Relaxed point defects in Sn4ZrGa2O13 (P2/m)

Each is one defect in a periodic cell, named by the atoms that it adds and removes. Nearby atoms may have rearranged, and its site needn't be the most stable one. Unless it was free, the lattice is the bulk crystal's, which may come from another functional.

Ga in place of one O atom (Ga25O155Sn48Zr12, charge +3), loosely relaxed in r2SCAN:
240
Lattice="0 9.5423 0 -1.4825 0 10.5991 28.6238 0 0.1772" pbc="T T T"
O 21.68 3.181 0.195
O 21.681 6.361 0.196
O 21.679 9.54 0.195
O 26.611 1.59 0.597
O 26.61 4.771 0.597
O 26.61 7.952 0.597
Sn 25.334 0 0.823
O 12.517 1.591 0.756
Sn 25.334 3.181 0.822
O 12.551 4.816 0.812
Sn 25.333 6.361 0.823
O 12.551 7.907 0.812
O 24.03 1.59 1.041
O 24.03 4.77 1.042
O 24.029 7.952 1.041
O 0.241 0 1.281
O 0.241 3.181 1.281
O 0.24 6.362 1.281
O 3.64 -0.001 1.365
O 3.64 3.182 1.365
O 3.634 6.362 1.365
Sn 22.047 1.589 1.46
O 17.663 3.186 1.5
Sn 22.046 4.771 1.464
O 17.657 6.36 1.484
Sn 22.046 7.95 1.464
O 17.663 9.535 1.499
O 14.946 0.016 1.617
Zr 16.361 1.589 1.587
O 14.946 3.161 1.618
Zr 16.323 4.78 1.578
Zr 16.323 7.94 1.578
O 8.432 1.591 1.689
O 14.937 6.36 1.663
O 8.491 4.762 1.881
O 8.491 7.963 1.881
O 20.027 1.589 1.995
Sn 7.112 3.19 2.009
Zr 12.953 3.209 1.964
O 20.028 4.776 2.003
Sn 7.153 6.362 2.018
O 20.028 7.944 2.003
Sn 7.112 9.534 2.01
Zr 12.953 9.514 1.964
O 5.865 1.591 2.222
O 5.872 4.779 2.22
Zr 12.943 6.362 2.175
O 5.872 7.945 2.22
O 10.85 3.207 2.44
O 10.85 9.517 2.441
Ga 19.257 3.183 2.495
Ga 19.236 6.36 2.505
Ga 19.257 9.537 2.494
O 10.86 6.362 2.637
Sn 3.839 1.591 2.653
Ga 9.901 1.591 2.699
Sn 3.844 4.773 2.653
Sn 3.844 7.951 2.653
O 22.21 0 2.76
O 22.21 3.179 2.76
O 22.22 6.361 2.76
O 25.636 0 2.856
O 25.636 3.18 2.856
O 25.636 6.361 2.856
Ga 9.981 4.764 2.97
Ga 9.981 7.96 2.97
O 1.855 1.591 3.079
O 1.858 4.771 3.079
O 1.858 7.953 3.079
Sn 0.552 -0.001 3.314
Sn 0.552 3.182 3.314
Sn 0.554 6.362 3.313
O 13.172 4.704 3.403
O 13.172 8.02 3.403
O 13.051 1.59 3.491
O 16.499 1.589 3.604
O 16.564 4.774 3.569
O 16.564 7.946 3.569
O 27.902 1.59 3.746
O 27.901 4.772 3.742
O 27.901 7.951 3.743
O 4.195 0.001 3.932
O 4.194 3.181 3.932
O 4.195 6.362 3.931
O 7.703 0.068 4.004
O 7.703 3.114 4.004
O 7.637 6.362 4.017
Sn 25.868 1.59 4.15
Sn 25.869 4.771 4.15
Sn 25.869 7.952 4.15
O 18.826 0.008 4.302
O 18.826 3.169 4.302
O 18.816 6.36 4.313
Ga 11.393 1.59 4.513
O 23.839 1.59 4.552
O 23.839 4.77 4.553
O 23.839 7.952 4.553
Ga 16.883 3.203 4.72
Ga 16.816 6.36 4.733
Ga 16.883 9.517 4.719
Sn 22.548 -0.001 4.813
Sn 22.548 3.18 4.813
Sn 22.548 6.361 4.813
O 9.794 4.739 4.851
O 9.794 7.983 4.851
O 21.229 1.589 4.995
O 21.228 4.77 4.993
O 21.228 7.951 4.993
Ga 7.581 1.591 5.189
O 14.969 3.259 5.246
Ga 7.736 4.779 5.161
O 14.9 6.361 5.223
Ga 7.736 7.946 5.161
O 14.968 9.462 5.245
O 1.004 3.184 5.33
O 0.998 6.362 5.329
O 1.004 9.54 5.33
O 26.143 0 5.429
O 26.143 3.181 5.429
Sn 13.586 4.785 5.412
O 26.142 6.361 5.428
Sn 13.586 7.937 5.412
Sn 13.943 1.589 5.49
O 12.235 6.361 5.532
O 12.207 0.124 5.553
Ga 19.428 1.589 5.618
O 12.207 3.057 5.553
Ga 19.427 4.78 5.616
Ga 19.427 7.941 5.616
O 5.926 4.75 5.746
O 5.926 7.975 5.747
O 5.849 1.591 5.786
Sn 4.604 6.362 5.936
O 17.358 1.589 5.967
Sn 4.534 3.192 5.954
O 17.383 4.774 5.96
O 17.383 7.947 5.96
Sn 4.533 9.532 5.954
Ga 10.367 6.362 6.058
O 3.272 1.591 6.216
O 3.295 4.791 6.214
O 3.295 7.932 6.214
Ga 10.315 3.348 6.268
Ga 10.315 9.376 6.268
O 8.346 0.056 6.451
O 8.346 3.126 6.451
O 8.352 6.362 6.469
Sn 1.232 1.591 6.613
Sn 1.242 4.775 6.611
Sn 1.242 7.949 6.611
O 19.547 3.181 6.748
O 19.547 9.54 6.748
O 22.947 -0.001 6.831
O 22.947 3.181 6.831
O 19.556 6.361 6.754
O 22.947 6.361 6.831
O -0.777 1.591 7.025
O -0.775 4.771 7.023
O -0.775 7.953 7.023
O 10.524 1.591 7.125
O 10.625 4.851 7.281
O 10.625 7.873 7.281
Sn 26.556 3.182 7.446
O 13.863 4.738 7.434
Sn 26.559 6.361 7.445
O 13.864 7.983 7.434
Sn 26.556 9.541 7.446
O 13.957 1.589 7.476
O 25.269 1.59 7.687
O 25.269 4.772 7.688
O 25.269 7.951 7.687
Ga 17.162 1.589 7.819
Ga 17.16 4.772 7.809
Ga 17.16 7.949 7.809
O 1.511 3.184 7.901
O 1.506 6.362 7.903
O 1.512 9.54 7.901
O 4.924 0.001 7.993
O 4.924 3.182 7.993
O 4.936 6.363 7.986
Sn 23.266 1.59 8.111
Sn 23.267 4.771 8.111
Sn 23.266 7.951 8.111
O 16.26 3.183 8.2
O 16.246 6.36 8.168
O 16.26 9.538 8.2
Ga 7.899 0.01 8.294
Ga 7.899 3.173 8.294
Ga 7.938 6.363 8.291
O 21.261 1.59 8.587
O 21.262 4.771 8.589
O 21.262 7.952 8.59
Sn 19.986 3.181 8.743
O 7.112 4.77 8.734
Zr 14.22 6.361 8.727
Sn 19.986 6.361 8.748
O 7.112 7.955 8.734
Sn 19.985 9.54 8.743
O 7.096 1.591 8.766
Zr 14.252 3.192 8.817
Zr 14.252 9.529 8.817
O 18.631 1.589 8.917
O 18.628 4.772 8.913
O 18.628 7.949 8.912
O 12.177 0.004 9.214
Zr 10.857 1.59 9.221
O 12.177 3.177 9.215
O 12.185 6.362 9.23
O 9.492 0.001 9.257
Sn 5.071 1.591 9.294
O 9.492 3.18 9.257
Sn 5.084 4.777 9.284
Zr 10.85 4.79 9.321
Sn 5.084 7.949 9.284
Zr 10.85 7.933 9.321
O 23.518 0 9.395
O 23.518 3.18 9.395
O 9.473 6.361 9.351
O 23.517 6.361 9.395
O 26.91 0 9.477
O 26.91 3.181 9.477
O 26.91 6.361 9.477
O 3.102 1.591 9.724
O 3.109 4.775 9.72
O 3.109 7.95 9.721
Sn 1.79 3.184 9.935
Sn 1.792 6.362 9.935
Sn 1.79 9.54 9.935
O 14.589 4.796 10.031
O 14.588 7.925 10.031
O 14.599 1.59 10.055
O 0.528 1.591 10.173
O 0.527 4.772 10.174
O 0.527 7.951 10.174
O 5.435 3.192 10.56
O 5.465 6.363 10.564
O 5.435 9.533 10.56
Sn 27.132 1.59 10.767
Sn 27.131 4.771 10.767
Sn 27.131 7.952 10.767

Ga in place of one O atom (Ga25O155Sn48Zr12, charge +5), loosely relaxed in r2SCAN:
240
Lattice="0 9.5423 0 -1.4825 0 10.5991 28.6238 0 0.1772" pbc="T T T"
Sn 28.617 1.591 0.177
O 21.671 3.183 0.196
Sn 28.616 4.771 0.177
O 21.677 6.361 0.193
Sn 28.616 7.952 0.177
O 21.671 9.539 0.196
O 26.61 1.59 0.6
O 26.61 4.771 0.599
O 26.61 7.953 0.599
Sn 25.339 0.001 0.83
O 12.064 1.589 0.818
Sn 25.339 3.18 0.83
Sn 25.34 6.361 0.831
O 12.393 4.797 0.87
O 12.392 7.927 0.871
O 24.027 1.59 1.059
O 24.032 4.769 1.057
O 24.032 7.953 1.057
O 0.254 0.001 1.287
O 0.254 3.181 1.287
O 0.251 6.362 1.287
O 3.71 0.003 1.366
O 3.71 3.179 1.367
O 3.695 6.362 1.367
O 14.972 0.049 1.522
O 8.527 1.591 1.55
Ga 10.293 1.59 1.533
Sn 22.05 1.59 1.459
O 14.971 3.129 1.522
O 17.691 3.224 1.513
Sn 22.058 4.774 1.462
O 17.653 6.361 1.506
Sn 22.058 7.948 1.462
O 17.691 9.497 1.513
Zr 16.497 1.589 1.568
Zr 16.344 4.794 1.581
Zr 16.344 7.928 1.581
O 14.896 6.36 1.656
Zr 13.076 3.236 1.926
O 8.595 4.73 1.868
O 8.595 7.994 1.867
Zr 13.076 9.486 1.928
O 20.003 1.59 1.966
Sn 7.173 3.191 2.003
O 20.023 4.785 1.978
Sn 7.206 6.362 2.008
O 20.023 7.937 1.979
Sn 7.173 9.532 2.002
O 5.945 4.78 2.247
Zr 12.901 6.362 2.168
O 5.945 7.943 2.247
O 5.96 1.591 2.262
Ga 19.32 3.193 2.529
Ga 19.275 6.361 2.521
Ga 19.32 9.528 2.529
Sn 3.87 1.591 2.658
Sn 3.876 4.773 2.655
O 10.859 6.362 2.732
Sn 3.876 7.951 2.655
O 22.142 0 2.77
O 10.833 0.212 2.782
O 10.834 2.969 2.782
O 22.141 3.18 2.77
O 22.182 6.361 2.767
O 25.631 0 2.865
O 25.631 3.181 2.865
O 25.635 6.362 2.864
O 1.884 1.591 3.083
Ga 9.987 4.726 3.056
O 1.887 4.771 3.082
O 1.887 7.954 3.082
Ga 9.987 7.997 3.056
Sn 0.568 -0.001 3.319
Sn 0.568 3.182 3.319
Sn 0.571 6.362 3.317
O 13.217 1.591 3.354
O 13.176 4.661 3.375
O 13.178 8.061 3.375
O 16.466 1.589 3.577
O 16.468 4.753 3.574
O 16.468 7.967 3.574
O 27.917 1.59 3.756
O 27.917 4.772 3.753
O 27.917 7.952 3.753
O 4.24 0.002 3.934
O 4.24 3.18 3.934
O 4.236 6.362 3.932
O 7.744 0.057 4.003
Ga 11.462 1.591 4.048
O 7.744 3.124 4.004
O 7.714 6.361 4.004
Sn 25.876 1.591 4.156
Sn 25.877 4.771 4.156
Sn 25.877 7.952 4.156
O 18.796 0.005 4.306
O 18.796 3.174 4.306
O 18.771 6.36 4.303
O 23.827 1.59 4.539
O 23.829 4.77 4.543
O 23.829 7.953 4.543
Ga 16.845 3.189 4.728
Ga 16.809 6.36 4.739
Ga 16.845 9.532 4.728
Sn 22.549 -0.001 4.819
Sn 22.549 3.181 4.819
Sn 22.549 6.361 4.819
O 9.805 4.742 4.903
O 9.804 7.981 4.903
O 21.213 1.59 4.999
O 21.208 4.771 4.997
O 21.208 7.951 4.997
Ga 7.536 1.59 5.125
Ga 7.715 4.778 5.16
O 14.876 6.36 5.226
Ga 7.715 7.945 5.159
O 1.021 3.184 5.337
O 14.868 3.216 5.276
O 1.015 6.362 5.335
O 1.021 9.54 5.336
O 14.867 9.506 5.275
O 26.131 0 5.438
O 12.03 0.223 5.358
O 12.031 2.96 5.358
O 26.131 3.181 5.438
Sn 13.584 4.793 5.401
O 26.131 6.362 5.437
Sn 13.585 7.929 5.401
O 12.22 6.361 5.478
Sn 13.774 1.59 5.556
Ga 19.428 1.59 5.625
Ga 19.421 4.772 5.627
Ga 19.421 7.95 5.627
O 5.852 1.591 5.8
O 5.934 4.754 5.757
O 5.935 7.971 5.757
O 17.33 4.766 5.948
Sn 4.592 6.362 5.945
O 17.33 7.955 5.948
O 17.301 1.589 5.952
Sn 4.523 3.192 5.963
Sn 4.523 9.532 5.963
Ga 10.357 6.362 6.091
O 3.276 1.591 6.232
O 3.302 4.791 6.232
O 3.302 7.932 6.232
Ga 10.297 3.361 6.266
Ga 10.297 9.363 6.265
O 8.359 0.059 6.45
O 8.358 3.127 6.451
O 8.368 6.362 6.486
Sn 1.222 1.591 6.621
Sn 1.23 4.775 6.619
Sn 1.23 7.949 6.619
O 19.489 0.003 6.758
O 22.93 0 6.838
O 19.488 3.176 6.758
O 22.93 3.181 6.838
O 19.493 6.361 6.756
O 22.931 6.361 6.837
O -0.785 1.591 7.03
O -0.782 4.771 7.029
O -0.782 7.953 7.029
O 10.517 1.591 7.094
O 10.685 4.832 7.304
O 10.684 7.892 7.304
O 13.749 4.709 7.432
O 13.75 8.011 7.432
Sn 26.546 -0.001 7.456
O 13.716 1.589 7.539
Sn 26.547 3.182 7.457
Sn 26.55 6.362 7.456
O 25.259 1.59 7.704
O 25.259 4.772 7.704
O 25.259 7.951 7.704
Ga 17.149 1.589 7.811
Ga 17.139 4.773 7.802
Ga 17.139 7.949 7.802
O 1.521 3.184 7.908
O 1.511 6.362 7.911
O 1.521 9.54 7.908
O 4.975 0.003 7.995
O 4.975 3.179 7.995
O 4.977 6.362 7.992
Sn 23.256 1.59 8.119
Sn 23.257 4.771 8.119
O 16.182 6.36 8.136
Sn 23.257 7.952 8.119
O 16.196 0 8.166
O 16.196 3.179 8.167
Ga 7.851 0.011 8.269
Ga 7.851 3.172 8.27
Ga 7.886 6.362 8.291
O 21.232 1.59 8.573
O 21.231 4.771 8.568
O 21.231 7.952 8.568
Zr 14.173 6.361 8.712
O 7.11 1.591 8.819
Zr 14.23 3.195 8.845
Sn 19.969 3.181 8.752
O 7.115 4.767 8.766
Sn 19.968 6.361 8.751
O 7.116 7.958 8.765
Zr 14.23 9.526 8.845
Sn 19.969 9.541 8.752
O 18.595 1.589 8.924
O 18.59 4.771 8.914
O 18.59 7.95 8.913
Zr 10.845 1.591 9.104
O 9.462 0.021 9.258
Sn 5.064 1.591 9.307
O 9.462 3.16 9.259
Sn 5.073 4.776 9.292
Zr 10.801 4.792 9.344
O 9.445 6.361 9.349
O 12.144 6.363 9.317
Sn 5.073 7.949 9.291
Zr 10.8 7.932 9.345
O 12.139 0.021 9.418
O 23.488 0 9.405
O 12.139 3.16 9.418
O 23.488 3.181 9.405
O 23.487 6.361 9.406
O 26.917 0 9.486
O 26.917 3.181 9.486
O 26.918 6.362 9.486
O 3.108 1.591 9.723
O 3.112 4.777 9.721
O 3.112 7.948 9.721
Sn 1.789 3.183 9.942
Sn 1.787 6.362 9.942
Sn 1.789 9.541 9.941
O 14.647 1.59 10.042
O 14.552 4.814 10.023
O 14.551 7.907 10.022
O 0.539 1.591 10.195
O 0.538 4.771 10.198
O 0.538 7.953 10.198
O 5.448 3.199 10.567
O 5.504 6.363 10.572
O 5.448 9.526 10.567

Ga in place of one O atom (Ga25O155Sn48Zr12, charge +4, atomic moments summing to 0.7 μB), loosely relaxed in r2SCAN:
240
Lattice="0 9.5423 0 -1.4825 0 10.5991 28.6238 0 0.1772" pbc="T T T"
O 21.678 3.182 0.198
O 21.684 6.361 0.196
O 21.678 9.54 0.198
O 26.616 1.59 0.6
O 26.615 4.771 0.6
O 26.615 7.952 0.6
Sn 25.342 0.001 0.828
O 12.085 1.589 0.82
Sn 25.342 3.18 0.827
Sn 25.342 6.361 0.828
O 12.414 4.775 0.858
O 12.414 7.949 0.859
O 24.033 1.59 1.053
O 24.036 4.769 1.052
O 24.036 7.953 1.052
O 0.254 0.001 1.283
O 0.254 3.181 1.283
O 0.252 6.362 1.283
O 3.685 0.003 1.362
O 3.686 3.178 1.362
O 3.674 6.362 1.363
O 8.527 1.591 1.549
Ga 10.303 1.59 1.512
Sn 22.05 1.59 1.465
O 17.676 3.218 1.52
Sn 22.056 4.773 1.467
O 17.64 6.36 1.516
Sn 22.056 7.949 1.467
O 17.676 9.502 1.52
O 14.943 0.054 1.578
Zr 16.455 1.589 1.578
O 14.943 3.123 1.578
Zr 16.318 4.79 1.593
Zr 16.317 7.931 1.593
O 14.893 6.36 1.654
O 8.563 4.743 1.859
O 8.564 7.982 1.859
O 20.012 1.589 1.994
Sn 7.172 3.189 2
Zr 13.029 3.235 1.994
O 20.027 4.782 2
Sn 7.188 6.362 2.006
O 20.027 7.939 2.001
Sn 7.172 9.535 2
Zr 13.029 9.488 1.995
Zr 12.885 6.362 2.13
O 5.944 1.591 2.232
O 5.923 4.776 2.223
O 5.923 7.948 2.223
Ga 19.29 3.192 2.531
Ga 19.252 6.36 2.525
Ga 19.289 9.529 2.531
Sn 3.873 4.772 2.65
Sn 3.873 7.952 2.65
O 10.825 0.159 2.7
Sn 3.871 1.591 2.652
O 10.825 3.022 2.699
O 10.841 6.362 2.69
O 22.176 0 2.768
O 22.176 3.18 2.768
O 22.209 6.361 2.766
O 25.64 0 2.861
O 25.64 3.18 2.861
O 25.643 6.361 2.861
Ga 9.978 4.728 3.029
Ga 9.978 7.995 3.029
O 1.88 1.591 3.077
O 1.882 4.771 3.077
O 1.882 7.954 3.077
Sn 0.569 0 3.315
Sn 0.568 3.181 3.315
Sn 0.571 6.362 3.314
O 13.056 1.591 3.424
O 13.158 4.699 3.384
O 13.159 8.024 3.384
O 16.485 1.589 3.588
O 16.482 4.762 3.586
O 16.482 7.958 3.586
O 27.916 1.59 3.75
O 27.916 4.772 3.747
O 27.916 7.952 3.747
O 4.223 0.002 3.928
O 4.223 3.18 3.928
O 4.221 6.362 3.927
O 7.706 0.053 3.999
O 7.705 3.13 3.999
O 7.676 6.363 4.002
Ga 11.224 1.59 4.138
Sn 25.877 1.59 4.155
Sn 25.878 4.771 4.154
Sn 25.878 7.952 4.154
O 18.795 -0.001 4.316
O 18.795 3.179 4.316
O 18.776 6.36 4.315
O 23.836 1.59 4.547
O 23.838 4.77 4.55
O 23.838 7.953 4.55
Ga 16.826 3.189 4.744
Ga 16.826 9.532 4.744
Sn 22.55 -0.001 4.819
Sn 22.55 3.181 4.819
Ga 16.785 6.36 4.757
Sn 22.552 6.361 4.818
O 9.794 4.745 4.879
O 9.794 7.979 4.879
O 21.218 1.59 4.999
O 21.217 4.772 4.997
O 21.216 7.95 4.996
Ga 7.576 1.592 5.139
Ga 7.722 4.776 5.153
O 14.86 6.361 5.245
Ga 7.722 7.949 5.153
O 1.015 3.184 5.332
O 14.88 3.21 5.263
O 1.011 6.362 5.331
O 1.015 9.54 5.332
O 14.88 9.513 5.263
O 26.144 0 5.433
O 26.144 3.181 5.433
Sn 13.555 4.779 5.428
O 26.143 6.362 5.433
Sn 13.556 7.944 5.428
O 12.132 0.119 5.459
Sn 13.735 1.59 5.529
O 12.133 3.064 5.46
O 12.206 6.362 5.52
Ga 19.422 1.59 5.627
Ga 19.417 4.774 5.624
Ga 19.417 7.947 5.624
O 5.861 1.591 5.785
O 5.93 4.755 5.751
O 5.93 7.971 5.752
Sn 4.596 6.362 5.938
O 17.328 1.589 5.965
Sn 4.537 3.19 5.954
O 17.341 4.77 5.963
O 17.341 7.952 5.963
Sn 4.537 9.535 5.954
Ga 10.348 6.363 6.088
O 3.278 1.591 6.218
Ga 10.323 3.334 6.226
O 3.3 4.788 6.219
O 3.3 7.936 6.219
Ga 10.323 9.391 6.226
O 8.363 0.065 6.439
O 8.362 3.118 6.439
O 8.355 6.362 6.474
Sn 1.232 1.591 6.614
Sn 1.24 4.774 6.613
Sn 1.24 7.95 6.613
O 19.519 0 6.757
O 22.944 0 6.836
O 19.518 3.179 6.757
O 22.944 3.181 6.836
O 19.522 6.361 6.756
O 22.945 6.361 6.835
O -0.776 1.591 7.028
O -0.774 4.771 7.026
O -0.774 7.953 7.026
O 10.544 1.591 7.137
O 10.633 4.82 7.299
O 10.632 7.905 7.3
Sn 26.555 -0.001 7.451
O 13.789 1.589 7.527
Sn 26.556 3.181 7.451
O 13.786 4.729 7.46
Sn 26.558 6.362 7.45
O 13.787 7.992 7.46
O 25.269 1.59 7.697
O 25.27 4.772 7.698
O 25.27 7.951 7.698
Ga 17.148 1.589 7.82
Ga 17.141 4.773 7.814
Ga 17.142 7.948 7.814
O 1.517 3.184 7.903
O 1.51 6.362 7.905
O 1.517 9.54 7.903
O 4.946 0.004 7.989
O 4.946 3.179 7.989
O 4.953 6.363 7.985
Sn 23.265 1.59 8.115
Sn 23.266 4.771 8.115
Sn 23.266 7.952 8.115
O 16.22 3.181 8.189
O 16.204 6.361 8.167
O 16.22 9.541 8.19
Ga 7.884 0.011 8.262
Ga 7.884 3.171 8.262
Ga 7.908 6.363 8.287
O 21.251 1.59 8.583
O 21.251 4.771 8.581
O 21.252 7.952 8.581
Sn 19.981 3.181 8.748
O 7.113 4.765 8.738
Zr 14.183 6.361 8.743
Sn 19.982 6.361 8.747
O 7.113 7.96 8.738
Sn 19.981 9.541 8.748
O 7.107 1.591 8.786
Zr 14.23 3.192 8.834
Zr 14.231 9.53 8.835
O 18.614 1.589 8.918
O 18.611 4.772 8.912
O 18.611 7.949 8.911
Zr 10.854 1.591 9.135
O 9.455 0.021 9.29
Sn 5.073 1.591 9.295
O 9.455 3.161 9.291
Sn 5.082 4.775 9.281
Zr 10.808 4.785 9.329
O 12.146 6.362 9.315
Sn 5.082 7.95 9.281
Zr 10.808 7.939 9.33
O 12.149 0.017 9.372
O 23.509 0 9.402
O 12.149 3.165 9.372
O 23.51 3.18 9.401
O 9.448 6.362 9.358
O 23.508 6.361 9.402
O 26.918 0 9.481
O 26.918 3.181 9.481
O 26.92 6.362 9.481
O 3.109 1.591 9.719
O 3.113 4.776 9.716
O 3.113 7.948 9.717
Sn 1.794 3.183 9.936
Sn 1.792 6.362 9.937
Sn 1.794 9.541 9.936
O 14.56 4.799 10.045
O 14.56 7.922 10.045
O 14.631 1.59 10.057
O 0.538 1.591 10.184
O 0.537 4.771 10.187
O 0.537 7.953 10.187
O 5.443 3.198 10.558
O 5.491 6.363 10.561
O 5.443 9.527 10.558
Sn 27.138 1.59 10.771
Sn 27.136 4.771 10.772
Sn 27.136 7.952 10.772

Ga in place of one Zr atom (Ga25O156Sn48Zr11, charge -1), relaxed in r2SCAN:
240
Lattice="0 9.5423 0 -1.4825 0 10.5991 28.6238 0 0.1772" pbc="T T T"
Sn -0.001 1.59 0
Sn -0.001 4.771 0
Sn -0.001 7.952 0
O 21.68 0 0.15
O 21.676 3.18 0.153
O 21.676 6.362 0.153
O 26.608 1.591 0.592
O 26.608 4.772 0.592
O 26.608 7.952 0.592
Sn 25.318 0 0.807
O 12.559 1.513 0.805
Sn 25.318 3.181 0.807
O 12.517 4.771 0.788
Sn 25.318 6.361 0.807
O 12.558 8.031 0.805
O 24.018 1.591 1.016
O 24.016 4.771 1.017
O 24.018 7.951 1.016
O 0.234 0 1.293
O 0.234 3.181 1.293
O 0.234 6.361 1.293
O 3.609 0 1.403
O 17.6 0.001 1.426
Sn 22.005 1.589 1.429
O 3.608 3.18 1.403
O 17.632 3.155 1.417
Sn 22.002 4.772 1.43
O 3.608 6.362 1.403
O 17.632 6.39 1.418
Sn 22.005 7.953 1.429
Zr 16.191 1.57 1.522
Zr 16.31 4.773 1.492
Zr 16.19 7.974 1.523
O 14.867 0.001 1.612
O 14.94 3.207 1.563
O 14.94 6.336 1.563
O 8.535 1.584 1.944
O 8.524 4.772 1.925
O 8.535 7.959 1.944
O 20.015 1.584 1.996
Zr 12.921 3.13 2.039
O 20.008 4.772 1.996
Zr 12.92 6.414 2.04
O 20.015 7.959 1.996
Sn 7.199 0 2.091
Ga 12.917 0.001 2.085
Sn 7.199 3.178 2.093
Sn 7.199 6.365 2.093
O 5.885 1.59 2.193
O 5.885 4.771 2.195
O 5.885 7.952 2.193
Ga 19.134 0 2.438
Ga 19.153 3.173 2.447
Ga 19.153 6.37 2.447
O 10.965 0 2.571
O 10.867 3.182 2.592
O 10.867 6.36 2.593
O 22.263 0 2.717
Sn 3.897 1.59 2.688
O 22.25 3.181 2.718
Sn 3.898 4.771 2.687
O 22.251 6.362 2.718
Sn 3.897 7.952 2.688
O 25.647 0 2.842
O 25.647 3.181 2.843
O 25.647 6.362 2.842
Ga 10.093 1.559 2.998
Ga 10.039 4.771 3.017
Ga 10.093 7.984 2.998
O 1.874 1.591 3.095
O 1.875 4.772 3.095
O 1.874 7.952 3.095
Sn 0.581 0 3.33
O 13.203 1.536 3.334
Sn 0.582 3.181 3.329
O 13.196 4.772 3.345
Sn 0.582 6.361 3.33
O 13.206 8.007 3.333
O 16.576 1.594 3.528
O 16.597 4.772 3.516
O 16.575 7.95 3.529
O 27.91 1.59 3.742
O 27.91 4.771 3.742
O 27.91 7.952 3.742
O 4.185 0 3.972
O 4.185 3.18 3.972
O 4.185 6.362 3.972
O 7.528 0 4.09
Sn 25.873 1.59 4.141
O 7.537 3.183 4.09
Sn 25.873 4.771 4.141
O 7.537 6.359 4.089
Sn 25.873 7.952 4.141
O 18.815 0.001 4.27
O 18.822 3.18 4.275
O 18.822 6.364 4.275
O 23.848 1.592 4.542
O 23.848 4.772 4.54
O 23.848 7.952 4.542
Ga 16.755 0.001 4.677
Ga 16.754 3.183 4.673
Ga 16.754 6.361 4.673
Sn 22.529 0 4.777
O 9.774 1.582 4.842
Sn 22.528 3.181 4.778
Sn 22.528 6.362 4.778
O 9.774 7.96 4.843
O 9.767 4.771 4.855
O 21.231 1.59 4.954
O 21.232 4.771 4.954
O 21.231 7.952 4.954
O 14.917 0.001 5.232
Ga 7.783 1.589 5.222
O 14.898 3.184 5.193
Ga 7.777 4.771 5.233
O 14.899 6.36 5.193
Ga 7.783 7.953 5.223
Sn 13.565 1.581 5.342
Sn 13.565 7.963 5.342
O 0.99 0 5.352
O 26.155 0 5.423
O 0.99 3.181 5.353
O 26.155 3.181 5.423
Sn 13.559 4.772 5.365
O 0.99 6.362 5.352
O 26.155 6.362 5.423
Ga 19.371 1.592 5.541
Ga 19.372 4.772 5.541
Ga 19.371 7.952 5.541
O 12.241 0 5.603
O 12.235 3.175 5.558
O 12.236 6.368 5.558
O 5.918 1.592 5.824
O 5.916 4.771 5.826
O 5.918 7.951 5.824
O 17.382 1.595 5.931
O 17.378 4.772 5.93
O 17.382 7.95 5.931
Sn 4.625 0 5.996
Sn 4.621 3.18 5.997
Sn 4.621 6.362 5.997
Ga 10.39 0 6.139
Ga 10.387 3.167 6.116
Ga 10.387 6.376 6.116
O 3.299 1.589 6.23
O 3.298 4.771 6.229
O 3.299 7.952 6.23
O 8.317 0.001 6.498
O 8.321 3.181 6.5
O 8.321 6.361 6.5
Sn 1.279 1.59 6.633
Sn 1.279 4.771 6.633
Sn 1.279 7.952 6.633
O 19.603 0.001 6.687
O 19.604 3.183 6.69
O 19.604 6.361 6.689
O 22.964 0 6.801
O 22.964 3.181 6.802
O 22.964 6.362 6.802
O -0.761 1.591 7.031
O -0.761 4.771 7.032
O -0.761 7.952 7.031
O 10.543 1.595 7.283
O 10.559 4.772 7.262
O 10.543 7.948 7.283
Sn 26.572 0 7.445
O 13.945 1.603 7.391
Sn 26.572 3.181 7.445
O 13.923 4.771 7.403
Sn 26.572 6.361 7.445
O 13.945 7.94 7.391
O 25.277 1.59 7.676
O 25.277 4.771 7.676
O 25.277 7.952 7.676
Ga 17.109 1.591 7.77
Ga 17.11 4.772 7.77
Ga 17.109 7.953 7.769
O 1.495 0 7.933
O 1.496 3.181 7.933
O 1.496 6.362 7.933
O 4.879 0 8.059
Sn 23.26 1.59 8.085
O 4.877 3.182 8.06
Sn 23.26 4.772 8.086
O 4.877 6.361 8.06
Sn 23.26 7.952 8.085
O 16.271 0.001 8.18
O 16.271 3.181 8.179
O 16.271 6.363 8.179
Ga 7.962 0.001 8.314
Ga 7.97 3.179 8.32
Ga 7.971 6.365 8.32
O 21.271 1.591 8.575
O 21.271 4.772 8.578
O 21.271 7.952 8.575
Zr 14.188 0.001 8.7
Sn 19.965 0 8.682
Zr 14.194 3.176 8.72
Sn 19.965 3.181 8.684
Zr 14.194 6.368 8.719
Sn 19.965 6.362 8.684
O 7.111 1.592 8.77
O 18.632 1.59 8.849
O 7.115 4.772 8.768
O 7.111 7.952 8.77
O 18.632 7.952 8.849
O 18.631 4.771 8.851
O 12.179 0.001 9.15
O 12.183 3.178 9.215
O 12.184 6.365 9.215
Sn 5.128 1.591 9.348
Zr 10.839 1.578 9.343
Sn 5.131 4.772 9.35
Zr 10.845 4.772 9.285
Sn 5.128 7.952 9.348
Zr 10.84 7.964 9.343
O 9.463 0 9.375
O 23.536 0 9.372
O 9.475 3.182 9.381
O 23.536 3.181 9.372
O 9.475 6.361 9.381
O 23.536 6.362 9.372
O 26.904 0 9.483
O 26.904 3.181 9.483
O 26.904 6.361 9.483
O 3.118 1.59 9.761
O 3.12 4.771 9.762
O 3.118 7.953 9.761
Sn 1.819 0 9.97
O 14.587 1.583 9.986
Sn 1.821 3.181 9.97
O 14.626 4.772 9.976
Sn 1.821 6.361 9.97
O 14.586 7.96 9.986
O 0.529 1.59 10.183
O 0.53 4.771 10.182
O 0.529 7.951 10.183
O 5.466 0 10.622
O 5.469 3.18 10.624
O 5.469 6.363 10.624
